Relaxed crystal structures

Sc3AsTe2 (C2/m), relaxed in r2SCAN:
{"group": "C2/m", "cell": {"a": 7.028, "b": 12.148, "c": 7.101, "beta": 109.28}, "sites": [["Sc", "4i", 0.286, 0, 0.7832], ["Sc", "8j", 0.2463, 0.3213, 0.7783], ["As", "4g", 0, 0.332, 0], ["Te", "2a", 0, 0, 0], ["Te", "2d", 0, 0.5, 0.5], ["Te", "4h", 0, 0.1599, 0.5]]}

BaSc2OTe2 (P4/mmm), relaxed in r2SCAN:
{"group": "P4/mmm", "cell": {"a": 4.302, "c": 8.204}, "sites": [["Ba", "1a", 0, 0, 0], ["Sc", "2e", 0, 0.5, 0.5], ["Te", "2h", 0.5, 0.5, 0.2406], ["O", "1b", 0, 0, 0.5]]}

Ba2Sc6Te9 (P-62m), relaxed in r2SCAN:
{"group": "P-62m", "cell": {"a": 7.455, "c": 11.234}, "sites": [["Ba", "2c", "1/3", "2/3", 0], ["Sc", "6i", 0.6653, 0, 0.3514], ["Te", "6i", 0.3295, 0, 0.209], ["Te", "1b", 0, 0, 0.5], ["Te", "2d", "1/3", "2/3", 0.5]]}

Ba2Sc6C3Te6 (P-31m), relaxed in r2SCAN:
{"group": "P-31m", "cell": {"a": 6.413, "c": 11.591}, "sites": [["Ba", "2c", "1/3", "2/3", 0], ["Sc", "6k", 0.6656, 0, 0.3986], ["Te", "6k", 0.3236, 0, 0.2218], ["C", "1b", 0, 0, 0.5], ["C", "2d", "1/3", "2/3", 0.5]]}

BaSc6Te8 (P2/m), relaxed in r2SCAN:
{"group": "P2/m", "cell": {"a": 7.212, "b": 4.238, "c": 15.016, "beta": 98.73}, "sites": [["Ba", "1a", 0, 0, 0], ["Sc", "2m", 0.7545, 0, 0.2721], ["Sc", "2n", 0.2608, 0.5, 0.2677], ["Sc", "1g", 0.5, 0, 0.5], ["Sc", "1f", 0, 0.5, 0.5], ["Te", "2m", 0.3937, 0, 0.1599], ["Te", "2n", 0.8828, 0.5, 0.1619], ["Te", "2m", 0.1296, 0, 0.3857], ["Te", "2n", 0.6287, 0.5, 0.3873]]}

BaSc4Te6 (P2/m), relaxed in r2SCAN:
{"group": "P2/m", "cell": {"a": 7.213, "b": 4.252, "c": 11.468, "beta": 89.41}, "sites": [["Ba", "1a", 0, 0, 0], ["Sc", "2m", 0.664, 0, 0.3521], ["Sc", "2n", 0.1729, 0.5, 0.3455], ["Te", "2m", 0.3408, 0, 0.2063], ["Te", "2n", 0.8297, 0.5, 0.2093], ["Te", "1c", 0, 0, 0.5], ["Te", "1h", 0.5, 0.5, 0.5]]}

BaYSc4Te8 (P2/m), relaxed in r2SCAN:
{"group": "P2/m", "cell": {"a": 7.236, "b": 4.264, "c": 15.197, "beta": 98.72}, "sites": [["Ba", "1a", 0, 0, 0], ["Y", "1f", 0, 0.5, 0.5], ["Sc", "2m", 0.7544, 0, 0.2708], ["Sc", "2n", 0.2672, 0.5, 0.2637], ["Te", "2m", 0.3961, 0, 0.1565], ["Te", "2n", 0.888, 0.5, 0.1604], ["Te", "2m", 0.1356, 0, 0.3793], ["Te", "2n", 0.6254, 0.5, 0.3807]]}

BaSc4SnSbTe4 (P2/m), relaxed in r2SCAN:
{"group": "P2/m", "cell": {"a": 7.18, "b": 4.223, "c": 11.601, "beta": 89.59}, "sites": [["Ba", "1a", 0, 0, 0], ["Sc", "2m", 0.6651, 0, 0.352], ["Sc", "2n", 0.1706, 0.5, 0.3465], ["Te", "2m", 0.3391, 0, 0.2073], ["Te", "2n", 0.8288, 0.5, 0.2084], ["Sn", "1c", 0, 0, 0.5], ["Sb", "1h", 0.5, 0.5, 0.5]]}

BaSc8SnSb4Te5 (P2/m), relaxed in r2SCAN:
{"group": "P2/m", "cell": {"a": 7.215, "b": 4.207, "c": 18.481, "beta": 97.41}, "sites": [["Ba", "1a", 0, 0, 0], ["Te", "2m", 0.7068, 0, 0.1314], ["Te", "2n", 0.2169, 0.5, 0.1312], ["Sc", "2m", 0.4097, 0, 0.2221], ["Sc", "2n", 0.9059, 0.5, 0.2204], ["Sb", "2m", 0.1043, 0, 0.3157], ["Sb", "2n", 0.6051, 0.5, 0.3141], ["Sc", "2m", 0.7937, 0, 0.405], ["Sc", "2n", 0.3063, 0.5, 0.4069], ["Sn", "1g", 0.5, 0, 0.5], ["Te", "1f", 0, 0.5, 0.5]]}

BaSc8SnSb2Te7 (P2/m), relaxed in r2SCAN:
{"group": "P2/m", "cell": {"a": 7.24, "b": 4.215, "c": 18.421, "beta": 97.94}, "sites": [["Ba", "1a", 0, 0, 0], ["Te", "2m", 0.6976, 0, 0.1283], ["Te", "2n", 0.208, 0.5, 0.1332], ["Sc", "2m", 0.4113, 0, 0.2229], ["Sc", "2n", 0.8894, 0.5, 0.2179], ["Te", "2m", 0.0992, 0, 0.3149], ["Sb", "2n", 0.6022, 0.5, 0.3145], ["Sc", "2m", 0.7872, 0, 0.4072], ["Sc", "2n", 0.3129, 0.5, 0.411], ["Sn", "1g", 0.5, 0, 0.5], ["Te", "1f", 0, 0.5, 0.5]]}

BaSc8Sn2Te8 (P2/m), relaxed in r2SCAN:
{"group": "P2/m", "cell": {"a": 7.237, "b": 4.224, "c": 18.436, "beta": 98.15}, "sites": [["Ba", "1a", 0, 0, 0], ["Te", "2m", 0.6957, 0, 0.1275], ["Te", "2n", 0.2048, 0.5, 0.134], ["Sc", "2m", 0.4121, 0, 0.2229], ["Sc", "2n", 0.8835, 0.5, 0.217], ["Te", "2m", 0.0999, 0, 0.3144], ["Sn", "2n", 0.6014, 0.5, 0.3147], ["Sc", "2m", 0.7914, 0, 0.4033], ["Sc", "2n", 0.3107, 0.5, 0.4062], ["Te", "1g", 0.5, 0, 0.5], ["Te", "1f", 0, 0.5, 0.5]]}

BaSc8Sn2Te8 (Pmma), relaxed in r2SCAN:
{"group": "Pmma", "cell": {"a": 36.495, "b": 4.229, "c": 7.239}, "sites": [["Ba", "2a", 0, 0, 0], ["Te", "4i", 0.0635, 0, 0.6488], ["Te", "4j", 0.067, 0.5, 0.1565], ["Sc", "4i", 0.1112, 0, 0.3313], ["Sc", "4j", 0.1081, 0.5, 0.8048], ["Te", "4i", 0.1566, 0, 0.9852], ["Sn", "4j", 0.1574, 0.5, 0.4876], ["Sc", "4i", 0.2007, 0, 0.6461], ["Sc", "4j", 0.2019, 0.5, 0.1612], ["Te", "2e", 0.25, 0, 0.3168], ["Te", "2f", 0.25, 0.5, 0.8202]]}

BaSc8Sn2Te8 (Cmcm), relaxed in r2SCAN:
{"group": "Cmcm", "cell": {"a": 4.243, "b": 13.902, "c": 36.182}, "sites": [["Ba", "4c", 0, 0.2939, 0.25], ["Te", "4a", 0, 0, 0], ["Te", "8f", 0, 0.725, 0.0476], ["Sn", "8f", 0, 0.4577, 0.0985], ["Te", "8f", 0, 0.1863, 0.1477], ["Te", "8f", 0, 0.9139, 0.1913], ["Te", "4c", 0, 0.605, 0.25], ["Sc", "8f", 0, 0.3679, 0.0271], ["Sc", "8f", 0, 0.0854, 0.0752], ["Sc", "8f", 0, 0.826, 0.1201], ["Sc", "8f", 0, 0.5474, 0.173]]}
